Relaxed structures: MgFeBi2O6

In MgFeBi2O6, one Mg atom in 4 was replaced by Li, Ca or Sc. All runs used one cell of 40 atoms, in which the atoms and the lattice relaxed.

MgFeBi2O6 (R3), spin-polarized, relaxed in r2SCAN:
{"group": "R3", "cell": {"a": 5.547, "c": 13.761}, "sites": [["Bi", "3a", 0, 0, 0.4943], ["Bi", "3a", 0, 0, 0.992], ["Fe", "3a", 0, 0, 0.7122], ["Mg", "3a", 0, 0, 0.217], ["O", "9b", 0.1086, 0.7715, 0.7798], ["O", "9b", 0.1091, 0.3634, 0.2837]]}

MgFeBi2O6 (R3), spin-polarized, relaxed in PBEsol (doubtful):
{"group": "R3", "cell": {"a": 5.462, "c": 13.409}, "sites": [["Bi", "3a", 0, 0, 0.4852], ["Bi", "3a", 0, 0, 0.9868], ["Fe", "3a", 0, 0, 0.7081], ["Mg", "3a", 0, 0, 0.2159], ["O", "9b", 0.004, 0.5658, 0.4483], ["O", "9b", 0.1134, 0.3641, 0.2883]]}

Li substituting for Mg in MgFeBi2O6 (R3), 1 in 4, spin-polarized, relaxed in PBEsol (doubtful):
{"group": "R3", "cell": {"a": 10.91, "c": 13.399}, "sites": [["Bi", "3a", 0, 0, 0.4833], ["Bi", "3a", 0, 0, 0.9944], ["Bi", "9b", 0.0022, 0.5011, 0.9851], ["Bi", "9b", 0.1705, 0.8292, 0.8193], ["Fe", "3a", 0, 0, 0.7075], ["Fe", "9b", 0.1665, 0.8324, 0.0413], ["Li", "3a", 0, 0, 0.2242], ["Mg", "9b", 0.1673, 0.3348, 0.5484], ["O", "9b", 0.0149, 0.7917, 0.9554], ["O", "9b", 0.0156, 0.2927, 0.9547], ["O", "9b", 0.0388, 0.8882, 0.6198], ["O", "9b", 0.0526, 0.6683, 0.1148], ["O", "9b", 0.0568, 0.1729, 0.1157], ["O", "9b", 0.1167, 0.4475, 0.115], ["O", "9b", 0.1644, 0.048, 0.7794], ["O", "9b", 0.1829, 0.1252, 0.289]]}

Ca substituting for Mg in MgFeBi2O6 (R3), 1 in 4, spin-polarized, relaxed in r2SCAN:
{"group": "R3", "cell": {"a": 11.208, "c": 13.97}, "sites": [["Bi", "3a", 0, 0, 0.4939], ["Bi", "3a", 0, 0, 0.9865], ["Bi", "9b", 0.0118, 0.5057, 0.4962], ["Bi", "9b", 0.1609, 0.3335, 0.3297], ["Ca", "3a", 0, 0, 0.2192], ["Fe", "3a", 0, 0, 0.7068], ["Fe", "9b", 0.0011, 0.5042, 0.7137], ["Mg", "9b", 0.0035, 0.4996, 0.2173], ["O", "9b", 0.0029, 0.7109, 0.4432], ["O", "9b", 0.0094, 0.221, 0.4488], ["O", "9b", 0.0096, 0.8038, 0.9391], ["O", "9b", 0.0152, 0.2909, 0.9541], ["O", "9b", 0.0336, 0.8836, 0.6155], ["O", "9b", 0.0665, 0.1772, 0.1116], ["O", "9b", 0.1662, 0.0449, 0.7763], ["O", "9b", 0.1961, 0.1367, 0.2937]]}

Ca substituting for Mg in MgFeBi2O6 (R3), 1 in 4, spin-polarized, relaxed in PBEsol:
{"group": "R3", "cell": {"a": 11.142, "c": 13.859}, "sites": [["Bi", "3a", 0, 0, 0.4896], ["Bi", "3a", 0, 0, 0.9857], ["Bi", "9b", 0.0116, 0.5063, 0.4933], ["Bi", "9b", 0.1609, 0.334, 0.3278], ["Ca", "3a", 0, 0, 0.2186], ["Fe", "3a", 0, 0, 0.7033], ["Fe", "9b", 0.0013, 0.5046, 0.7134], ["Mg", "9b", 0.0046, 0.5006, 0.218], ["O", "9b", 0.0016, 0.7088, 0.4456], ["O", "9b", 0.0095, 0.8039, 0.94], ["O", "9b", 0.0116, 0.2199, 0.4493], ["O", "9b", 0.0154, 0.2932, 0.9543], ["O", "9b", 0.0337, 0.8864, 0.6187], ["O", "9b", 0.0634, 0.1775, 0.1124], ["O", "9b", 0.1596, 0.0413, 0.7747], ["O", "9b", 0.1948, 0.138, 0.2948]]}

Sc substituting for Mg in MgFeBi2O6 (R3), 1 in 4, spin-polarized, relaxed in r2SCAN:
40
Lattice="5.5781 3.2065 -4.5979 0.0033 6.4192 4.6047 5.63 -3.2325 4.6408" pbc="T T T"
Bi 5.548 3.21 -4.415
Bi 2.852 1.567 -2.228
Bi 5.497 6.325 -2.232
O 4.129 3.692 -1.563
O 6.791 4.153 -1.593
O 5.849 1.639 -1.528
Fe 5.587 3.189 -0.609
Bi 5.652 -0.023 0.135
Bi 2.778 4.837 0.083
Bi 8.41 4.754 0.08
O 2.46 -0.127 0.587
O 4.501 2.262 0.644
O 7.006 2.721 0.625
O 5.353 4.666 0.592
O 10.079 2.033 0.69
O 7.418 6.979 0.712
O 4.307 7.636 0.699
O 7.871 -0.212 0.838
O 1.484 2.914 0.767
Mg 2.812 1.643 1.561
Mg 8.354 1.585 1.628
Mg 5.651 6.423 1.571
Bi 2.848 -1.49 2.399
Bi 5.611 3.243 2.369
O 3.993 0.561 2.983
O 8.761 3.175 2.979
O 3.931 5.76 2.98
O 6.136 -1.699 3.103
O 6.919 1.221 3.131
O 3.179 3.164 3.137
O 1.037 5.206 3.087
O 6.698 5.376 3.074
O 9.623 6.124 3.167
Fe 8.416 4.813 3.945
Fe 5.653 -0.036 3.958
Fe 2.763 4.8 3.978
O 5.053 1.443 5.4
O 7.372 3.583 5.365
O 4.416 4.516 5.426
Sc 5.625 3.164 6.331

Sc substituting for Mg in MgFeBi2O6 (R3), 1 in 4, spin-polarized, relaxed in PBEsol:
40
Lattice="5.4998 3.1491 -4.5266 -0.0145 6.4063 4.5829 5.5908 -3.2185 4.5866" pbc="T T T"
Bi 5.493 3.108 -4.3
Bi 2.857 1.559 -2.147
Bi 8.319 1.645 -2.083
Bi 5.415 6.299 -2.09
O 5.814 1.613 -1.57
O 4.055 3.714 -1.623
O 6.752 4.17 -1.574
Fe 5.526 3.161 -0.594
Bi 2.803 4.774 0.128
Bi 5.598 0.014 0.178
Bi 8.274 4.693 0.154
O 9.973 2.082 0.544
O 2.394 -0.148 0.577
O 4.377 2.246 0.593
O 6.913 2.654 0.617
O 5.261 4.635 0.596
O 4.27 7.563 0.669
O 7.799 -0.235 0.822
O 1.405 2.918 0.758
O 7.365 6.863 0.774
Mg 8.295 1.539 1.611
Mg 2.735 1.613 1.565
Mg 5.567 6.363 1.628
Bi 5.499 3.18 2.382
O 4.06 0.562 2.967
O 8.596 3.102 2.953
O 3.854 5.76 2.955
O 6.155 -1.701 3.093
O 6.738 1.089 3.134
O 3.152 3.176 3.09
O 0.95 5.142 3.13
O 6.58 5.286 3.094
O 9.467 6.085 3.157
Fe 8.286 4.755 3.932
Fe 5.589 -0.05 3.975
Fe 2.754 4.773 3.988
O 4.996 1.473 5.387
O 7.339 3.529 5.362
O 4.388 4.542 5.394
Sc 5.578 3.181 6.29
